Relaxed structures from a DFT study of the etch step (*Ge)(*GeH)(*Si)Si(OH) + HF(g) + H2O(g) → (*GeH)(*Si)SiF(OH) + *GeH + H2O(g) (HF breaking the Si-Ge back bond, with H2O as the proton's relay) on Si0.5Ge0.5(100), with OH on each dimer's Si and H on its Ge, on alternate sides of the row

They can include metastable forms, forms that only their symmetry keeps from distorting, and reference structures, such as a clean host or a free molecule. Many lattices were held, and may come from another functional. Learned potentials proposed many of the starting structures, and made any amorphous part.

A slab (1 F, 28 Ge, 27 H, 5 O and 28 Si atoms), relaxed in r2SCAN+rVV10 with the first 32 atoms held:
89
Lattice="11.0667 0 0 0 11.0667 0 0 0 27.5" pbc="T T F"
H 3.598 0.842 6.015
H 9.121 0.841 6.005
H 4.704 1.916 6.021
H 10.257 1.954 6.036
H 0.807 3.582 6.037
H 6.372 3.599 6.017
H 1.93 4.685 6.029
H 7.483 4.721 6.046
H 9.133 6.326 6.044
H 3.584 6.371 6
H 4.724 7.489 6.036
H 10.237 7.505 6.044
H 0.831 9.102 6.049
H 6.342 9.119 6.042
H 1.928 10.234 6.017
H 7.467 10.225 6.018
Ge 2.767 0 6.959
Ge 8.3 0 6.959
Si 0 2.767 6.959
Ge 5.533 2.767 6.959
Ge 2.767 5.533 6.959
Si 8.3 5.533 6.959
Si 0 8.3 6.959
Si 5.533 8.3 6.959
Si 1.383 1.383 8.343
Ge 6.917 1.383 8.343
Si 4.15 4.15 8.343
Ge 9.683 4.15 8.343
Si 1.383 6.917 8.343
Si 6.917 6.917 8.343
Ge 4.15 9.683 8.343
Ge 9.683 9.683 8.343
Si 2.721 2.811 9.671
Si 0.05 5.516 9.707
Ge 5.533 5.533 9.728
Ge 2.753 8.279 9.746
Si 8.254 8.301 9.687
Si 5.546 11.049 9.719
Ge 0.001 0.045 9.764
Ge 8.333 2.743 9.792
Ge 4.11 1.39 10.991
Ge 9.655 6.899 10.996
Si 1.366 4.127 11.132
Si 6.938 4.167 11.075
Si 1.399 9.703 11.067
Si 9.72 1.402 11.23
Ge 4.158 6.918 11.229
Ge 6.9 9.659 11.168
Ge 5.535 2.775 12.382
Si 8.276 5.542 12.386
Ge 11.041 8.332 12.374
Si 2.767 11.057 12.372
Si 0.036 2.772 12.576
Ge 2.724 5.488 12.622
Si 5.534 8.298 12.649
Ge 8.339 11.058 12.62
Si 1.445 1.297 13.823
Si 4.079 9.759 13.844
Ge 6.838 1.418 13.935
Ge 9.657 4.243 13.877
Si 6.969 6.838 13.87
Ge 1.272 6.985 13.941
Si 9.764 9.623 13.921
Ge 4.243 4.098 13.974
Si 5.016 0.415 15.125
Ge 3.279 2.156 15.124
Ge 8.769 7.807 15.131
Ge 2.246 8.893 15.129
Si 0.487 10.622 15.087
Ge 7.806 3.291 15.156
Si 6.11 5.053 15.18
Si 10.498 6.079 15.191
H 2.629 5.531 15.938
O 0.135 0.129 16.603
H 2.859 2.483 16.592
H 8.198 2.941 16.61
H 8.353 8.184 16.57
H 2.638 8.561 16.585
O 5.377 10.919 16.639
O 5.876 5.317 16.78
O 10.795 5.746 16.774
H 2.838 4.384 16.935
O 2.522 5.302 16.877
H 0.637 5.484 16.996
H 5.388 6.077 17.144
H 10.853 10.566 17.242
H 5.799 0.461 17.253
H 3.453 6.339 17.663
F 4.124 6.942 17.987

A slab (1 F, 28 Ge, 27 H, 5 O and 28 Si atoms), relaxed in r2SCAN+rVV10 with the first 32 atoms held:
89
Lattice="11.0667 0 0 0 11.0667 0 0 0 27.5" pbc="T T F"
H 3.598 0.842 6.015
H 9.121 0.841 6.005
H 4.704 1.916 6.021
H 10.257 1.954 6.036
H 0.807 3.582 6.037
H 6.372 3.599 6.017
H 1.93 4.685 6.029
H 7.483 4.721 6.046
H 9.133 6.326 6.044
H 3.584 6.371 6
H 4.724 7.489 6.036
H 10.237 7.505 6.044
H 0.831 9.102 6.049
H 6.342 9.119 6.042
H 1.928 10.234 6.017
H 7.467 10.225 6.018
Ge 2.767 0 6.959
Ge 8.3 0 6.959
Si 0 2.767 6.959
Ge 5.533 2.767 6.959
Ge 2.767 5.533 6.959
Si 8.3 5.533 6.959
Si 0 8.3 6.959
Si 5.533 8.3 6.959
Si 1.383 1.383 8.343
Ge 6.917 1.383 8.343
Si 4.15 4.15 8.343
Ge 9.683 4.15 8.343
Si 1.383 6.917 8.343
Si 6.917 6.917 8.343
Ge 4.15 9.683 8.343
Ge 9.683 9.683 8.343
Si 2.726 2.807 9.675
Si 0.044 5.52 9.692
Ge 5.541 5.528 9.724
Ge 2.757 8.278 9.747
Si 8.25 8.303 9.694
Si 5.55 11.041 9.719
Ge 0.002 0.046 9.765
Ge 8.334 2.738 9.794
Ge 4.114 1.375 10.995
Ge 9.669 6.906 10.99
Si 1.346 4.126 11.111
Si 6.955 4.181 11.078
Si 1.409 9.709 11.064
Si 9.711 1.392 11.238
Ge 4.179 6.916 11.225
Ge 6.887 9.654 11.187
Ge 5.565 2.767 12.373
Si 8.314 5.538 12.388
Ge 11.049 8.347 12.365
Si 2.787 11.036 12.389
Si 0.038 2.762 12.572
Ge 2.661 5.547 12.579
Ge 8.323 11.057 12.647
Si 5.527 8.29 12.684
Si 1.412 1.251 13.805
Ge 3.96 3.888 13.798
Si 7.035 6.863 13.847
Ge 9.691 4.242 13.89
Ge 1.279 7.024 13.936
Si 9.762 9.613 13.922
Si 4.077 9.738 13.892
Ge 6.819 1.433 13.974
H 4.942 4.762 14.808
Si 0.478 10.59 15.087
Si 4.997 0.408 15.162
Ge 3.187 2.067 15.197
Ge 7.877 3.264 15.216
Si 10.587 6.055 15.203
Ge 8.834 7.778 15.154
Ge 2.254 8.881 15.176
Si 6.406 5.198 15.36
F 4.419 7.05 15.705
H 3.322 6.143 16.235
O 0.115 0.135 16.588
H 2.763 2.527 16.603
H 8.307 2.859 16.642
O 2.666 5.441 16.555
H 8.362 8.171 16.57
O 0.003 5.688 16.717
H 5.408 6.375 16.742
H 2.541 8.599 16.659
O 5.383 10.945 16.679
H 0.991 5.606 16.782
O 6.064 5.621 16.887
H 5.795 0.505 17.281
H 3.104 5.007 17.293
H 10.921 10.571 17.265

A slab (1 F, 28 Ge, 27 H, 5 O and 28 Si atoms), relaxed in r2SCAN+rVV10 with the first 32 atoms held:
89
Lattice="11.0667 0 0 0 11.0667 0 0 0 27.5" pbc="T T F"
H 3.598 0.842 6.015
H 9.121 0.841 6.005
H 4.704 1.916 6.021
H 10.257 1.954 6.036
H 0.807 3.582 6.037
H 6.372 3.599 6.017
H 1.93 4.685 6.029
H 7.483 4.721 6.046
H 9.133 6.326 6.044
H 3.584 6.371 6
H 4.724 7.489 6.036
H 10.237 7.505 6.044
H 0.831 9.102 6.049
H 6.342 9.119 6.042
H 1.928 10.234 6.017
H 7.467 10.225 6.018
Ge 2.767 0 6.959
Ge 8.3 0 6.959
Si 0 2.767 6.959
Ge 5.533 2.767 6.959
Ge 2.767 5.533 6.959
Si 8.3 5.533 6.959
Si 0 8.3 6.959
Si 5.533 8.3 6.959
Si 1.383 1.383 8.343
Ge 6.917 1.383 8.343
Si 4.15 4.15 8.343
Ge 9.683 4.15 8.343
Si 1.383 6.917 8.343
Si 6.917 6.917 8.343
Ge 4.15 9.683 8.343
Ge 9.683 9.683 8.343
Si 2.722 2.805 9.666
Si 0.02 5.527 9.696
Ge 5.544 5.531 9.728
Ge 2.768 8.276 9.744
Si 8.254 8.293 9.699
Si 5.554 11.028 9.725
Ge 0 0.051 9.762
Ge 8.331 2.754 9.793
Ge 4.122 1.377 10.978
Ge 9.638 6.892 11.031
Si 1.412 9.707 11.046
Si 1.323 4.121 11.082
Si 6.953 4.186 11.094
Si 9.713 1.412 11.227
Ge 4.174 6.907 11.234
Ge 6.901 9.632 11.203
Ge -0.001 8.342 12.35
Ge 5.541 2.776 12.354
Si 2.785 11.046 12.363
Ge 2.648 5.498 12.529
Si 8.279 5.531 12.469
Ge 8.329 0.015 12.622
Si 0.037 2.776 12.576
Si 5.547 8.251 12.72
Si 1.463 1.297 13.803
Ge 4.07 4.023 13.802
Ge 6.814 1.443 13.937
Ge 9.694 4.236 13.939
Ge 1.291 6.989 13.907
Si 9.828 9.691 13.87
Si 4.089 9.757 13.853
Si 7.043 6.846 14.011
H 4.999 5.005 14.533
Si 5.002 0.428 15.128
Ge 3.257 2.158 15.13
Ge 8.908 7.893 15.097
Ge 2.261 8.874 15.119
Si 0.533 10.634 15.074
Si 10.581 6.106 15.218
Ge 7.909 3.175 15.253
Si 6.828 5.272 15.839
H 8.509 8.333 16.537
O 0.175 0.13 16.593
H 2.824 2.515 16.579
H 8.461 2.606 16.582
H 2.65 8.52 16.575
F 5.444 5.306 16.693
O 5.363 10.951 16.652
O 11 5.837 16.775
H 2.776 4.377 16.873
O 2.581 5.322 16.927
H 0.894 5.707 16.927
H 3.445 5.75 16.919
O 7.952 5.634 16.985
H 5.808 0.5 17.241
H 10.858 10.568 17.211
H 7.995 6.511 17.381

A slab (1 F, 28 Ge, 27 H, 5 O and 28 Si atoms), relaxed in r2SCAN+rVV10 with the first 32 atoms held:
89
Lattice="11.0667 0 0 0 11.0667 0 0 0 27.5" pbc="T T F"
H 3.598 0.842 6.015
H 9.121 0.841 6.005
H 4.704 1.916 6.021
H 10.257 1.954 6.036
H 0.807 3.582 6.037
H 6.372 3.599 6.017
H 1.93 4.685 6.029
H 7.483 4.721 6.046
H 9.133 6.326 6.044
H 3.584 6.371 6
H 4.724 7.489 6.036
H 10.237 7.505 6.044
H 0.831 9.102 6.049
H 6.342 9.119 6.042
H 1.928 10.234 6.017
H 7.467 10.225 6.018
Ge 2.767 0 6.959
Ge 8.3 0 6.959
Si 0 2.767 6.959
Ge 5.533 2.767 6.959
Ge 2.767 5.533 6.959
Si 8.3 5.533 6.959
Si 0 8.3 6.959
Si 5.533 8.3 6.959
Si 1.383 1.383 8.343
Ge 6.917 1.383 8.343
Si 4.15 4.15 8.343
Ge 9.683 4.15 8.343
Si 1.383 6.917 8.343
Si 6.917 6.917 8.343
Ge 4.15 9.683 8.343
Ge 9.683 9.683 8.343
Si 2.723 2.81 9.672
Si 0.052 5.517 9.706
Ge 5.532 5.532 9.726
Ge 2.755 8.276 9.746
Si 8.255 8.302 9.687
Si 5.546 11.051 9.721
Ge 0.004 0.04 9.764
Ge 8.331 2.74 9.791
Ge 4.112 1.392 10.997
Ge 9.663 6.904 10.994
Si 1.372 4.133 11.131
Si 6.931 4.163 11.071
Si 1.4 9.696 11.071
Si 9.721 1.397 11.225
Ge 4.16 6.916 11.231
Ge 6.9 9.661 11.169
Ge 5.523 2.789 12.393
Si 8.268 5.551 12.365
Ge 11.051 8.323 12.39
Si 2.77 11.051 12.37
Si 0.045 2.766 12.56
Ge 2.73 5.487 12.634
Ge 8.341 11.056 12.622
Si 5.535 8.299 12.65
Si 1.44 1.287 13.814
Ge 9.646 4.233 13.832
Si 4.08 9.759 13.848
Ge 6.836 1.421 13.928
Si 6.969 6.834 13.862
Si 9.762 9.619 13.926
Ge 4.233 4.108 14.002
Ge 1.304 6.988 13.963
Si 5.019 0.419 15.123
Ge 3.268 2.153 15.119
Ge 7.804 3.303 15.138
Si 10.505 6.062 15.121
Ge 8.771 7.797 15.129
Si 0.478 10.609 15.087
Si 6.109 5.062 15.188
Ge 2.254 8.903 15.152
H 2.825 2.437 16.591
H 8.23 2.958 16.589
H 8.371 8.142 16.58
H 2.639 8.59 16.609
O 5.382 10.939 16.642
O 11.051 11.048 16.611
O 10.92 5.618 16.693
O 5.932 5.362 16.783
H 5.246 5.987 17.109
H 0.664 0.307 17.21
H 5.939 0.43 17.193
H 2.594 4.212 17.203
H 1.409 5.225 17.301
H 10.188 5.368 17.268
O 2.288 4.997 17.678
H 3.251 6.076 17.69
F 3.948 6.784 17.686

A slab (1 F, 28 Ge, 27 H, 5 O and 28 Si atoms), relaxed in r2SCAN+rVV10 with the first 32 atoms held:
89
Lattice="11.0667 0 0 0 11.0667 0 0 0 27.5" pbc="T T F"
H 3.598 0.842 6.015
H 9.121 0.841 6.005
H 4.704 1.916 6.021
H 10.257 1.954 6.036
H 0.807 3.582 6.037
H 6.372 3.599 6.017
H 1.93 4.685 6.029
H 7.483 4.721 6.046
H 9.133 6.326 6.044
H 3.584 6.371 6
H 4.724 7.489 6.036
H 10.237 7.505 6.044
H 0.831 9.102 6.049
H 6.342 9.119 6.042
H 1.928 10.234 6.017
H 7.467 10.225 6.018
Ge 2.767 0 6.959
Ge 8.3 0 6.959
Si 0 2.767 6.959
Ge 5.533 2.767 6.959
Ge 2.767 5.533 6.959
Si 8.3 5.533 6.959
Si 0 8.3 6.959
Si 5.533 8.3 6.959
Si 1.383 1.383 8.343
Ge 6.917 1.383 8.343
Si 4.15 4.15 8.343
Ge 9.683 4.15 8.343
Si 1.383 6.917 8.343
Si 6.917 6.917 8.343
Ge 4.15 9.683 8.343
Ge 9.683 9.683 8.343
Si 2.723 2.809 9.675
Si 0.054 5.516 9.705
Ge 5.532 5.532 9.727
Ge 2.755 8.275 9.744
Si 8.254 8.303 9.688
Si 5.546 11.054 9.72
Ge 0.003 0.042 9.764
Ge 8.331 2.74 9.79
Ge 4.115 1.393 11.002
Ge 9.665 6.903 10.991
Si 1.368 4.13 11.134
Si 6.932 4.16 11.072
Si 1.398 9.694 11.065
Si 9.719 1.4 11.227
Ge 4.154 6.912 11.229
Ge 6.901 9.668 11.169
Ge 5.528 2.788 12.403
Si 8.279 5.542 12.361
Ge 11.052 8.323 12.387
Si 2.771 11.043 12.366
Si 0.039 2.766 12.571
Ge 2.724 5.483 12.636
Si 5.532 8.3 12.637
Ge 8.342 11.064 12.629
Si 1.44 1.276 13.808
Si 6.977 6.839 13.831
Si 4.08 9.749 13.845
Ge 6.84 1.428 13.947
Ge 9.637 4.231 13.858
Si 9.767 9.623 13.924
Ge 4.23 4.106 14.005
Ge 1.296 6.983 13.961
Si 5.02 0.406 15.121
Ge 3.271 2.132 15.111
Si 10.49 6.082 15.13
Ge 8.757 7.809 15.119
Si 0.488 10.6 15.093
Ge 7.77 3.328 15.165
Si 6.081 5.125 15.18
Ge 2.262 8.884 15.153
H 2.427 4.339 16.423
H 2.816 2.418 16.577
H 8.207 2.974 16.612
H 8.344 8.153 16.566
H 2.666 8.543 16.603
O 5.359 10.92 16.644
O -0.001 11.046 16.617
O 5.867 5.747 16.674
O 10.907 5.692 16.717
O 2.47 5.17 16.919
H 1.534 5.42 17.068
H 0.675 0.342 17.197
H 5.848 0.438 17.231
H 10.176 5.498 17.314
H 5.359 5.279 17.369
H 3.475 4.889 17.968
F 4.271 4.637 18.488

A slab (1 F, 28 Ge, 27 H, 5 O and 28 Si atoms), relaxed in r2SCAN+rVV10 with the first 32 atoms held:
89
Lattice="11.0667 0 0 0 11.0667 0 0 0 27.5" pbc="T T F"
H 3.598 0.842 6.015
H 9.121 0.841 6.005
H 4.704 1.916 6.021
H 10.257 1.954 6.036
H 0.807 3.582 6.037
H 6.372 3.599 6.017
H 1.93 4.685 6.029
H 7.483 4.721 6.046
H 9.133 6.326 6.044
H 3.584 6.371 6
H 4.724 7.489 6.036
H 10.237 7.505 6.044
H 0.831 9.102 6.049
H 6.342 9.119 6.042
H 1.928 10.234 6.017
H 7.467 10.225 6.018
Ge 2.767 0 6.959
Ge 8.3 0 6.959
Si 0 2.767 6.959
Ge 5.533 2.767 6.959
Ge 2.767 5.533 6.959
Si 8.3 5.533 6.959
Si 0 8.3 6.959
Si 5.533 8.3 6.959
Si 1.383 1.383 8.343
Ge 6.917 1.383 8.343
Si 4.15 4.15 8.343
Ge 9.683 4.15 8.343
Si 1.383 6.917 8.343
Si 6.917 6.917 8.343
Ge 4.15 9.683 8.343
Ge 9.683 9.683 8.343
Si 2.718 2.811 9.672
Si 0.044 5.519 9.705
Ge 5.542 5.527 9.725
Ge 2.757 8.277 9.747
Si 8.251 8.305 9.691
Si 5.548 11.045 9.716
Ge 0.001 0.045 9.764
Ge 8.338 2.737 9.793
Ge 4.108 1.379 10.982
Ge 9.652 6.902 11
Si 1.354 4.127 11.127
Si 6.945 4.162 11.075
Si 1.398 9.702 11.064
Si 9.72 1.394 11.239
Ge 4.174 6.916 11.223
Ge 6.905 9.671 11.178
Ge 5.542 2.755 12.36
Si 8.278 5.54 12.394
Ge 11.043 8.334 12.374
Si 2.768 11.052 12.369
Si 0.031 2.768 12.583
Ge 2.725 5.49 12.593
Si 5.543 8.305 12.653
Ge 8.342 11.059 12.651
Si 1.442 1.285 13.818
Si 4.085 9.766 13.845
Ge 4.21 4.061 13.91
Ge 9.647 4.24 13.891
Si 6.988 6.851 13.879
Ge 1.302 6.991 13.911
Si 9.763 9.602 13.942
Ge 6.836 1.439 13.954
Si 5.011 0.426 15.128
Ge 3.262 2.161 15.129
Si 6.008 5.082 15.102
Ge 2.259 8.884 15.126
Si 0.485 10.6 15.089
Ge 7.762 3.346 15.184
Si 10.591 6.037 15.177
Ge 8.82 7.758 15.169
H 2.828 2.529 16.577
H 8.148 2.99 16.64
O 5.382 5.457 16.608
H 8.381 8.144 16.6
H 2.653 8.538 16.578
O 5.372 10.929 16.643
O 0.004 11.041 16.615
O 11.058 5.607 16.699
H 0.941 5.695 16.888
H 3.607 5.362 17.003
H 0.648 0.448 17.15
H 5.617 6.275 17.072
H 5.988 0.374 17.174
O 2.811 5.633 17.516
H 3.746 6.89 18.123
H 2.708 4.943 18.182
F 4.502 7.441 18.303

A slab (1 F, 28 Ge, 27 H, 5 O and 28 Si atoms), relaxed in r2SCAN+rVV10 with the first 32 atoms held:
89
Lattice="11.0667 0 0 0 11.0667 0 0 0 27.5" pbc="T T F"
H 3.598 0.842 6.015
H 9.121 0.841 6.005
H 4.704 1.916 6.021
H 10.257 1.954 6.036
H 0.807 3.582 6.037
H 6.372 3.599 6.017
H 1.93 4.685 6.029
H 7.483 4.721 6.046
H 9.133 6.326 6.044
H 3.584 6.371 6
H 4.724 7.489 6.036
H 10.237 7.505 6.044
H 0.831 9.102 6.049
H 6.342 9.119 6.042
H 1.928 10.234 6.017
H 7.467 10.225 6.018
Ge 2.767 0 6.959
Ge 8.3 0 6.959
Si 0 2.767 6.959
Ge 5.533 2.767 6.959
Ge 2.767 5.533 6.959
Si 8.3 5.533 6.959
Si 0 8.3 6.959
Si 5.533 8.3 6.959
Si 1.383 1.383 8.343
Ge 6.917 1.383 8.343
Si 4.15 4.15 8.343
Ge 9.683 4.15 8.343
Si 1.383 6.917 8.343
Si 6.917 6.917 8.343
Ge 4.15 9.683 8.343
Ge 9.683 9.683 8.343
Si 2.717 2.813 9.671
Si 0.044 5.519 9.705
Ge 5.543 5.526 9.727
Ge 2.757 8.278 9.747
Si 8.253 8.304 9.691
Si 5.547 11.045 9.714
Ge 0.001 0.044 9.765
Ge 8.338 2.738 9.793
Ge 4.108 1.381 10.977
Ge 9.652 6.9 11.003
Si 1.356 4.13 11.129
Si 6.946 4.161 11.078
Si 1.398 9.7 11.067
Si 9.719 1.395 11.239
Ge 4.173 6.917 11.224
Ge 6.906 9.671 11.174
Ge 5.544 2.748 12.36
Si 8.279 5.539 12.401
Ge 11.05 8.325 12.379
Si 2.765 11.061 12.366
Si 0.031 2.771 12.583
Ge 2.73 5.488 12.6
Si 5.548 8.302 12.65
Ge 8.339 11.06 12.649
Si 1.451 1.302 13.823
Si 4.099 9.779 13.83
Ge 4.215 4.053 13.908
Ge 9.654 4.24 13.9
Si 6.982 6.845 13.887
Ge 1.3 6.976 13.93
Si 9.767 9.604 13.933
Ge 6.835 1.433 13.963
Si 4.995 0.436 15.137
Si 6.011 5.063 15.108
Ge 2.253 8.91 15.089
Si 0.483 10.63 15.081
Ge 3.258 2.178 15.152
Ge 7.772 3.336 15.19
Si 10.575 6.041 15.203
Ge 8.817 7.763 15.16
O 0.146 0.124 16.604
H 2.833 2.557 16.589
H 8.148 2.987 16.649
O 5.311 5.411 16.579
H 8.393 8.154 16.596
H 2.662 8.608 16.564
O 5.336 10.906 16.644
O 10.962 5.66 16.754
H 3.491 5.584 16.87
H 0.837 5.57 16.983
H 2.662 6.874 16.966
H 10.778 10.587 17.213
H 5.616 0.461 17.322
H 5.745 5.858 17.318
O 2.726 5.979 17.342
H 3.819 6.306 18.591
F 4.635 6.494 19.045

A slab (1 F, 28 Ge, 25 H, 4 O and 28 Si atoms), relaxed in r2SCAN+rVV10 with the first 32 atoms held:
86
Lattice="11.0667 0 0 0 11.0667 0 0 0 27.5" pbc="T T F"
H 3.598 0.842 6.015
H 9.121 0.841 6.005
H 4.704 1.916 6.021
H 10.257 1.954 6.036
H 0.807 3.582 6.037
H 6.372 3.599 6.017
H 1.93 4.685 6.029
H 7.483 4.721 6.046
H 9.133 6.326 6.044
H 3.584 6.371 6
H 4.724 7.489 6.036
H 10.237 7.505 6.044
H 0.831 9.102 6.049
H 6.342 9.119 6.042
H 1.928 10.234 6.017
H 7.467 10.225 6.018
Ge 2.767 0 6.959
Ge 8.3 0 6.959
Si 0 2.767 6.959
Ge 5.533 2.767 6.959
Ge 2.767 5.533 6.959
Si 8.3 5.533 6.959
Si 0 8.3 6.959
Si 5.533 8.3 6.959
Si 1.383 1.383 8.343
Ge 6.917 1.383 8.343
Si 4.15 4.15 8.343
Ge 9.683 4.15 8.343
Si 1.383 6.917 8.343
Si 6.917 6.917 8.343
Ge 4.15 9.683 8.343
Ge 9.683 9.683 8.343
Si 2.724 2.805 9.666
Si 0.019 5.528 9.695
Ge 5.543 5.533 9.728
Ge 2.769 8.277 9.744
Si 8.253 8.295 9.7
Si 5.555 11.027 9.724
Ge 0.001 0.05 9.763
Ge 8.332 2.754 9.794
Ge 4.123 1.376 10.978
Ge 9.636 6.892 11.031
Si 1.414 9.708 11.049
Si 1.324 4.124 11.078
Si 6.951 4.186 11.091
Si 9.715 1.409 11.228
Ge 4.179 6.915 11.236
Ge 6.9 9.632 11.206
Ge 5.539 2.778 12.353
Ge 11.058 8.348 12.351
Si 2.787 11.048 12.366
Ge 2.652 5.501 12.524
Si 8.271 5.535 12.465
Ge 8.328 0.014 12.624
Si 0.046 2.773 12.569
Si 5.553 8.253 12.73
Si 1.471 1.301 13.805
Ge 4.072 4.029 13.798
Ge 6.815 1.447 13.936
Ge 9.69 4.228 13.915
Ge 1.298 7.002 13.903
Si 9.815 9.681 13.88
Si 4.093 9.765 13.861
Si 7.042 6.838 14.024
H 4.997 5.021 14.518
Si 4.999 0.445 15.134
Ge 3.255 2.183 15.145
Ge 8.91 7.881 15.117
Ge 2.258 8.894 15.126
Si 0.509 10.638 15.072
Ge 7.92 3.175 15.248
Si 10.588 6.082 15.185
Si 6.82 5.254 15.85
O -0.001 0.01 16.589
H 2.808 2.571 16.576
H 8.487 2.597 16.566
H 8.518 8.324 16.552
H 2.642 8.523 16.579
F 5.44 5.241 16.684
O 11.028 5.686 16.732
O 5.37 10.966 16.655
O 7.949 5.634 16.989
H 0.886 5.824 16.956
H 0.577 0.593 17.091
H 5.902 0.479 17.209
H 7.905 6.479 17.45

A slab (1 F, 28 Ge, 25 H, 4 O and 28 Si atoms), relaxed in r2SCAN+rVV10 with the first 32 atoms held:
86
Lattice="11.0667 0 0 0 11.0667 0 0 0 27.5" pbc="T T F"
H 3.598 0.842 6.015
H 9.121 0.841 6.005
H 4.704 1.916 6.021
H 10.257 1.954 6.036
H 0.807 3.582 6.037
H 6.372 3.599 6.017
H 1.93 4.685 6.029
H 7.483 4.721 6.046
H 9.133 6.326 6.044
H 3.584 6.371 6
H 4.724 7.489 6.036
H 10.237 7.505 6.044
H 0.831 9.102 6.049
H 6.342 9.119 6.042
H 1.928 10.234 6.017
H 7.467 10.225 6.018
Ge 2.767 0 6.959
Ge 8.3 0 6.959
Si 0 2.767 6.959
Ge 5.533 2.767 6.959
Ge 2.767 5.533 6.959
Si 8.3 5.533 6.959
Si 0 8.3 6.959
Si 5.533 8.3 6.959
Si 1.383 1.383 8.343
Ge 6.917 1.383 8.343
Si 4.15 4.15 8.343
Ge 9.683 4.15 8.343
Si 1.383 6.917 8.343
Si 6.917 6.917 8.343
Ge 4.15 9.683 8.343
Ge 9.683 9.683 8.343
Si 2.726 2.805 9.666
Si 0.021 5.527 9.696
Ge 5.537 5.536 9.726
Ge 2.768 8.278 9.744
Si 8.254 8.296 9.7
Si 5.554 11.028 9.726
Ge 0.003 0.045 9.764
Ge 8.332 2.755 9.791
Ge 4.123 1.377 10.983
Ge 9.64 6.895 11.03
Si 1.33 4.125 11.078
Si 6.944 4.185 11.081
Si 1.416 9.704 11.056
Si 9.715 1.409 11.221
Ge 4.172 6.915 11.237
Ge 6.898 9.631 11.207
Ge 5.542 2.782 12.355
Si 8.262 5.536 12.448
Ge 0.005 8.334 12.364
Si 2.785 11.051 12.372
Ge 2.653 5.498 12.534
Ge 8.328 0.019 12.618
Si 0.053 2.767 12.557
Si 5.545 8.252 12.732
Si 1.476 1.31 13.815
Ge 4.079 4.03 13.806
Ge 6.813 1.446 13.939
Ge 9.697 4.235 13.874
Ge 1.317 6.997 13.937
Si 9.828 9.697 13.865
Si 4.094 9.77 13.866
Si 7.039 6.833 14.02
H 4.998 5.028 14.525
Si 4.989 0.457 15.143
Ge 8.908 7.894 15.08
Ge 2.265 8.9 15.143
Si 0.524 10.649 15.075
Ge 3.252 2.198 15.16
Ge 7.956 3.168 15.229
Si 10.571 6.084 15.163
Si 6.86 5.238 15.849
H 8.539 2.598 16.547
H 8.522 8.323 16.528
O 0.141 0.142 16.59
H 2.815 2.596 16.584
H 2.65 8.546 16.596
F 5.494 5.195 16.699
O 10.951 5.68 16.718
O 5.36 10.972 16.663
O 7.978 5.665 17.011
H 10.169 5.404 17.216
H 10.783 10.585 17.187
H 5.641 0.56 17.308
H 7.864 6.535 17.413
